Relaxed structures from a DFT study of the reaction GaCl(g) → GaCl* (adsorption of a growth species) on H-covered InP(001)-2×2; one H on each dimer

They can include metastable forms, forms that only their symmetry keeps from distorting, and reference structures, such as a clean host or a free molecule. Many lattices were held, and may come from another functional. Learned potentials proposed many of the starting structures, and made any amorphous part.

A slab (1 Cl, 1 Ga, 16 H, 24 In and 32 P atoms), relaxed in r2SCAN+rVV10 with the first 28 atoms held:
74
Lattice="11.7716 0 0 0 11.7716 0 0 0 25" pbc="T T F"
H 0.703 0.703 6
H 6.588 0.703 6
H 2.24 2.24 6
H 8.126 2.24 6
H 5.183 5.183 6
H 11.069 5.183 6
H 0.703 6.588 6
H 6.588 6.588 6
H 2.24 8.126 6
H 8.126 8.126 6
H 5.183 11.069 6
H 11.069 11.069 6
P 1.472 1.472 6.929
P 7.357 1.472 6.929
P 4.414 4.414 6.929
P 10.3 4.414 6.929
P 1.472 7.357 6.929
P 7.357 7.357 6.929
P 4.414 10.3 6.929
P 10.3 10.3 6.929
In 2.943 0 8.4
In 8.829 0 8.4
In 0 2.943 8.4
In 5.886 2.943 8.4
In 2.943 5.886 8.4
In 8.829 5.886 8.4
In 0 8.829 8.4
In 5.886 8.829 8.4
P 4.463 1.452 9.881
P 10.245 1.558 9.87
P 7.446 4.354 9.86
P 1.457 4.462 9.871
P 10.351 7.342 9.888
P 4.348 7.45 9.876
P 1.561 10.236 9.87
P 7.343 10.343 9.865
In 5.918 5.911 11.142
In 0.022 0.01 11.156
In 3.01 3.017 11.229
In 8.896 8.909 11.237
In 5.937 0.023 11.472
In 8.891 3.014 11.508
In 0.048 5.909 11.485
In 3.002 8.903 11.536
P 1.503 1.503 12.547
P 7.384 7.395 12.547
P 4.493 4.467 12.605
P 10.318 10.404 12.63
P 7.423 1.503 13.019
P 10.354 4.461 13.084
P 1.514 7.404 13.065
P 4.492 10.343 13.1
In 2.878 0.231 14.255
In 0.086 2.705 14.276
In 5.769 3.027 14.277
In 3.255 5.893 14.286
In 8.801 6.18 14.264
In 6.023 8.612 14.314
In 11.551 8.934 14.275
In 9.064 0.016 14.398
P 2.219 3.752 15.433
P 6.662 5.205 15.475
P 8.166 9.572 15.491
P 0.75 11.084 15.478
P 3.779 2.183 15.693
P 5.099 6.762 15.846
P 9.723 8.001 15.81
P 10.987 0.893 15.866
Cl 6.879 1.147 16.659
H 1.921 4.031 16.79
H 7.035 4.905 16.809
H 7.828 9.872 16.83
H 1.116 10.768 16.808
Ga 5.31 2.528 17.84

A slab (1 Cl, 1 Ga, 16 H, 24 In and 32 P atoms), relaxed in r2SCAN+rVV10 with the first 28 atoms held:
74
Lattice="11.7716 0 0 0 11.7716 0 0 0 25" pbc="T T F"
H 0.703 0.703 6
H 6.588 0.703 6
H 2.24 2.24 6
H 8.126 2.24 6
H 5.183 5.183 6
H 11.069 5.183 6
H 0.703 6.588 6
H 6.588 6.588 6
H 2.24 8.126 6
H 8.126 8.126 6
H 5.183 11.069 6
H 11.069 11.069 6
P 1.472 1.472 6.929
P 7.357 1.472 6.929
P 4.414 4.414 6.929
P 10.3 4.414 6.929
P 1.472 7.357 6.929
P 7.357 7.357 6.929
P 4.414 10.3 6.929
P 10.3 10.3 6.929
In 2.943 0 8.4
In 8.829 0 8.4
In 0 2.943 8.4
In 5.886 2.943 8.4
In 2.943 5.886 8.4
In 8.829 5.886 8.4
In 0 8.829 8.4
In 5.886 8.829 8.4
P 4.463 1.454 9.887
P 10.241 1.554 9.87
P 7.444 4.351 9.859
P 1.458 4.462 9.866
P 10.353 7.34 9.881
P 4.35 7.45 9.876
P 1.561 10.238 9.87
P 7.341 10.346 9.872
In 5.92 5.91 11.142
In 0.045 0.035 11.157
In 2.989 3.004 11.235
In 8.882 8.888 11.228
In 5.928 0.018 11.485
In 8.89 3.013 11.508
In 0.045 5.904 11.474
In 3.001 8.903 11.534
P 1.47 1.537 12.582
P 4.467 4.482 12.594
P 7.401 7.366 12.558
P 10.357 10.362 12.595
P 7.408 1.515 13.049
P 10.367 4.446 13.052
P 1.53 7.38 13.066
P 4.466 10.354 13.099
In 9.143 0.026 14.292
In 2.916 0.322 14.272
In 5.693 3.044 14.273
In 3.243 5.863 14.33
In 8.819 6.103 14.272
In 5.993 8.596 14.266
In 11.646 8.969 14.264
In 0.103 2.782 14.37
P 8.115 9.645 15.431
P 2.293 3.701 15.489
P 6.658 5.199 15.475
P 0.777 11.116 15.476
P 9.678 8.081 15.691
P 3.858 2.138 15.812
P 5.114 6.774 15.845
P 10.978 0.89 15.861
Cl 10.77 5.041 16.668
H 1.967 4.016 16.828
H 6.981 4.85 16.809
H 7.814 9.916 16.788
H 1.109 10.77 16.808
Ga 9.404 6.598 17.872

A slab (1 Cl, 1 Ga, 16 H, 24 In and 32 P atoms), relaxed in r2SCAN+rVV10 with the first 28 atoms held:
74
Lattice="11.7716 0 0 0 11.7716 0 0 0 25" pbc="T T F"
H 0.703 0.703 6
H 6.588 0.703 6
H 2.24 2.24 6
H 8.126 2.24 6
H 5.183 5.183 6
H 11.069 5.183 6
H 0.703 6.588 6
H 6.588 6.588 6
H 2.24 8.126 6
H 8.126 8.126 6
H 5.183 11.069 6
H 11.069 11.069 6
P 1.472 1.472 6.929
P 7.357 1.472 6.929
P 4.414 4.414 6.929
P 10.3 4.414 6.929
P 1.472 7.357 6.929
P 7.357 7.357 6.929
P 4.414 10.3 6.929
P 10.3 10.3 6.929
In 2.943 0 8.4
In 8.829 0 8.4
In 0 2.943 8.4
In 5.886 2.943 8.4
In 2.943 5.886 8.4
In 8.829 5.886 8.4
In 0 8.829 8.4
In 5.886 8.829 8.4
P 4.462 1.456 9.886
P 10.238 1.562 9.873
P 7.45 4.35 9.867
P 1.454 4.463 9.87
P 10.355 7.335 9.887
P 4.355 7.444 9.872
P 1.56 10.238 9.865
P 7.342 10.346 9.869
In 0.038 0.031 11.148
In 5.912 5.899 11.148
In 2.998 3.013 11.235
In 8.888 8.894 11.226
In 5.932 0.022 11.478
In 8.903 3.026 11.529
In 0.05 5.907 11.494
In 2.995 8.89 11.52
P 1.488 1.519 12.566
P 4.45 4.496 12.613
P 7.387 7.382 12.551
P 10.363 10.362 12.597
P 7.41 1.523 13.041
P 10.377 4.453 13.108
P 1.535 7.387 13.065
P 4.463 10.344 13.074
In 9.138 0.029 14.281
In 2.922 0.292 14.261
In 5.693 3.041 14.268
In 8.786 6.132 14.262
In 5.965 8.595 14.268
In 11.632 8.945 14.273
In 0.153 2.754 14.354
In 3.205 5.856 14.373
P 8.068 9.678 15.422
P 2.335 3.648 15.513
P 6.649 5.199 15.475
P 0.779 11.101 15.476
P 9.633 8.112 15.676
P 3.892 2.08 15.804
P 10.983 0.883 15.851
P 5.105 6.774 15.853
Cl 0.158 6.068 16.41
H 6.999 4.874 16.807
H 7.769 9.954 16.779
H 1.123 10.774 16.809
H 2.018 3.942 16.856
Ga 10.71 7.401 17.968

A slab (1 Cl, 1 Ga, 16 H, 24 In and 32 P atoms), relaxed in r2SCAN+rVV10 with the first 28 atoms held:
74
Lattice="11.7716 0 0 0 11.7716 0 0 0 25" pbc="T T F"
H 0.703 0.703 6
H 6.588 0.703 6
H 2.24 2.24 6
H 8.126 2.24 6
H 5.183 5.183 6
H 11.069 5.183 6
H 0.703 6.588 6
H 6.588 6.588 6
H 2.24 8.126 6
H 8.126 8.126 6
H 5.183 11.069 6
H 11.069 11.069 6
P 1.472 1.472 6.929
P 7.357 1.472 6.929
P 4.414 4.414 6.929
P 10.3 4.414 6.929
P 1.472 7.357 6.929
P 7.357 7.357 6.929
P 4.414 10.3 6.929
P 10.3 10.3 6.929
In 2.943 0 8.4
In 8.829 0 8.4
In 0 2.943 8.4
In 5.886 2.943 8.4
In 2.943 5.886 8.4
In 8.829 5.886 8.4
In 0 8.829 8.4
In 5.886 8.829 8.4
P 4.465 1.453 9.879
P 10.238 1.562 9.88
P 7.45 4.347 9.863
P 1.454 4.464 9.87
P 10.352 7.34 9.879
P 4.346 7.452 9.879
P 1.565 10.233 9.867
P 7.339 10.352 9.869
In 0.038 0.022 11.144
In 5.918 5.906 11.138
In 3.003 3.012 11.222
In 8.885 8.898 11.221
In 5.923 0.023 11.481
In 8.886 3.018 11.535
In 0.046 5.917 11.481
In 2.999 8.905 11.547
P 7.39 7.384 12.54
P 1.519 1.491 12.551
P 4.482 4.468 12.595
P 10.375 10.346 12.595
P 7.389 1.516 13.057
P 10.351 4.485 13.089
P 1.514 7.395 13.072
P 4.476 10.359 13.104
In 0.148 2.782 14.243
In 2.93 0.307 14.305
In 5.696 3.055 14.313
In 3.253 5.885 14.294
In 8.797 6.202 14.291
In 6.007 8.61 14.278
In 11.571 8.92 14.318
In 9.076 11.727 14.259
P 2.28 3.719 15.454
P 6.657 5.216 15.474
P 8.148 9.582 15.461
P 0.794 11.073 15.476
P 10.999 0.886 15.719
P 3.831 2.156 15.832
P 5.098 6.782 15.832
P 9.71 8.028 15.836
H 1.913 4.032 16.785
H 6.991 4.899 16.812
H 7.82 9.915 16.795
H 1.042 10.797 16.842
Ga 9.251 0.968 17.707
Cl 10.055 10.807 18.559

A slab (1 Cl, 1 Ga, 16 H, 24 In and 32 P atoms), relaxed in r2SCAN+rVV10 with the first 28 atoms held:
74
Lattice="11.7716 0 0 0 11.7716 0 0 0 25" pbc="T T F"
H 0.703 0.703 6
H 6.588 0.703 6
H 2.24 2.24 6
H 8.126 2.24 6
H 5.183 5.183 6
H 11.069 5.183 6
H 0.703 6.588 6
H 6.588 6.588 6
H 2.24 8.126 6
H 8.126 8.126 6
H 5.183 11.069 6
H 11.069 11.069 6
P 1.472 1.472 6.929
P 7.357 1.472 6.929
P 4.414 4.414 6.929
P 10.3 4.414 6.929
P 1.472 7.357 6.929
P 7.357 7.357 6.929
P 4.414 10.3 6.929
P 10.3 10.3 6.929
In 2.943 0 8.4
In 8.829 0 8.4
In 0 2.943 8.4
In 5.886 2.943 8.4
In 2.943 5.886 8.4
In 8.829 5.886 8.4
In 0 8.829 8.4
In 5.886 8.829 8.4
P 4.465 1.455 9.879
P 10.232 1.566 9.879
P 7.451 4.347 9.867
P 1.452 4.466 9.869
P 10.351 7.339 9.879
P 4.351 7.447 9.879
P 1.564 10.232 9.864
P 7.338 10.351 9.869
In 0.034 0.022 11.138
In 5.921 5.907 11.143
In 3 3.013 11.221
In 8.889 8.899 11.221
In 5.932 0.032 11.482
In 8.885 3.019 11.547
In 0.037 5.908 11.484
In 2.999 8.902 11.537
P 1.503 1.5 12.54
P 7.403 7.377 12.548
P 4.488 4.461 12.599
P 10.367 10.356 12.593
P 7.399 1.509 13.075
P 10.361 4.471 13.106
P 1.504 7.4 13.06
P 4.465 10.369 13.088
In 6.035 8.666 14.244
In 9.142 0.001 14.296
In 2.913 0.316 14.289
In 0.122 2.723 14.283
In 5.687 3.037 14.321
In 3.194 5.842 14.27
In 8.811 6.191 14.303
In 11.579 8.939 14.309
P 2.266 3.694 15.466
P 6.676 5.192 15.48
P 8.168 9.607 15.454
P 0.774 11.099 15.472
P 5.115 6.777 15.73
P 10.988 0.893 15.836
P 3.827 2.138 15.836
P 9.715 8.04 15.828
H 1.934 4.021 16.802
H 6.93 4.913 16.845
H 7.803 9.921 16.784
H 1.11 10.779 16.809
Ga 3.443 6.795 17.809
Cl 4.329 4.847 18.549

A slab (1 Cl, 1 Ga, 16 H, 24 In and 32 P atoms), relaxed in r2SCAN+rVV10 with the first 28 atoms held:
74
Lattice="11.7716 0 0 0 11.7716 0 0 0 25" pbc="T T F"
H 0.703 0.703 6
H 6.588 0.703 6
H 2.24 2.24 6
H 8.126 2.24 6
H 5.183 5.183 6
H 11.069 5.183 6
H 0.703 6.588 6
H 6.588 6.588 6
H 2.24 8.126 6
H 8.126 8.126 6
H 5.183 11.069 6
H 11.069 11.069 6
P 1.472 1.472 6.929
P 7.357 1.472 6.929
P 4.414 4.414 6.929
P 10.3 4.414 6.929
P 1.472 7.357 6.929
P 7.357 7.357 6.929
P 4.414 10.3 6.929
P 10.3 10.3 6.929
In 2.943 0 8.4
In 8.829 0 8.4
In 0 2.943 8.4
In 5.886 2.943 8.4
In 2.943 5.886 8.4
In 8.829 5.886 8.4
In 0 8.829 8.4
In 5.886 8.829 8.4
P 4.465 1.456 9.878
P 10.238 1.563 9.883
P 7.453 4.346 9.866
P 1.458 4.458 9.872
P 10.343 7.344 9.878
P 4.352 7.447 9.877
P 1.559 10.238 9.861
P 7.34 10.353 9.872
In 5.928 5.912 11.141
In 0.042 0.028 11.154
In 3 3.003 11.234
In 8.888 8.903 11.231
In 5.931 0.037 11.481
In 8.883 3.015 11.545
In 0.035 5.911 11.467
In 3.006 8.916 11.523
P 1.535 1.473 12.572
P 4.496 4.464 12.593
P 7.389 7.391 12.558
P 10.369 10.362 12.605
P 1.501 7.41 13.031
P 7.399 1.513 13.083
P 10.363 4.472 13.092
P 4.466 10.373 13.079
In 3.185 5.86 14.236
In 0.122 2.721 14.265
In 5.687 3.049 14.326
In 8.83 6.209 14.282
In 6.032 8.69 14.277
In 11.603 8.95 14.311
In 9.129 11.763 14.313
In 2.953 0.301 14.357
P 2.251 3.732 15.439
P 6.688 5.225 15.479
P 8.183 9.586 15.476
P 0.774 11.112 15.501
P 5.053 6.773 15.748
P 10.983 0.91 15.834
P 9.747 8.031 15.824
P 3.814 2.19 15.857
Ga 3.431 8.694 16.559
H 1.904 4.092 16.764
H 6.978 4.955 16.838
H 7.814 9.886 16.807
H 1.075 10.793 16.848
Cl 4.803 10.495 16.928

A slab (1 Cl, 1 Ga, 16 H, 24 In and 32 P atoms), relaxed in r2SCAN+rVV10 with the first 28 atoms held:
74
Lattice="11.7716 0 0 0 11.7716 0 0 0 25" pbc="T T F"
H 0.703 0.703 6
H 6.588 0.703 6
H 2.24 2.24 6
H 8.126 2.24 6
H 5.183 5.183 6
H 11.069 5.183 6
H 0.703 6.588 6
H 6.588 6.588 6
H 2.24 8.126 6
H 8.126 8.126 6
H 5.183 11.069 6
H 11.069 11.069 6
P 1.472 1.472 6.929
P 7.357 1.472 6.929
P 4.414 4.414 6.929
P 10.3 4.414 6.929
P 1.472 7.357 6.929
P 7.357 7.357 6.929
P 4.414 10.3 6.929
P 10.3 10.3 6.929
In 2.943 0 8.4
In 8.829 0 8.4
In 0 2.943 8.4
In 5.886 2.943 8.4
In 2.943 5.886 8.4
In 8.829 5.886 8.4
In 0 8.829 8.4
In 5.886 8.829 8.4
P 4.466 1.455 9.888
P 10.241 1.555 9.874
P 7.444 4.351 9.867
P 1.46 4.456 9.864
P 10.35 7.34 9.88
P 4.354 7.448 9.872
P 1.566 10.235 9.867
P 7.337 10.352 9.869
In 0.039 0.021 11.15
In 3.009 3.019 11.237
In 5.906 5.899 11.151
In 8.89 8.904 11.22
In 5.925 0.019 11.491
In 8.883 3.006 11.521
In 0.058 5.913 11.466
In 3.012 8.903 11.53
P 7.378 7.401 12.538
P 1.506 1.505 12.556
P 4.439 4.512 12.624
P 10.37 10.352 12.603
P 1.531 7.389 13.038
P 7.397 1.514 13.061
P 10.371 4.457 13.065
P 4.473 10.352 13.113
In 8.775 6.131 14.221
In 9.145 0.016 14.288
In 2.909 0.3 14.297
In 0.132 2.746 14.296
In 5.678 3.052 14.276
In 6.001 8.603 14.301
In 11.657 8.952 14.294
In 3.223 5.922 14.385
P 2.281 3.709 15.483
P 6.672 5.192 15.458
P 8.161 9.625 15.452
P 0.756 11.12 15.492
P 9.704 8.002 15.723
P 10.977 0.919 15.838
P 3.842 2.142 15.815
P 5.138 6.766 15.87
Ga 11.516 6.302 16.657
H 1.939 3.991 16.828
H 7.051 4.872 16.784
H 7.862 9.895 16.809
H 1.076 10.776 16.825
Cl 1.605 7.661 16.859
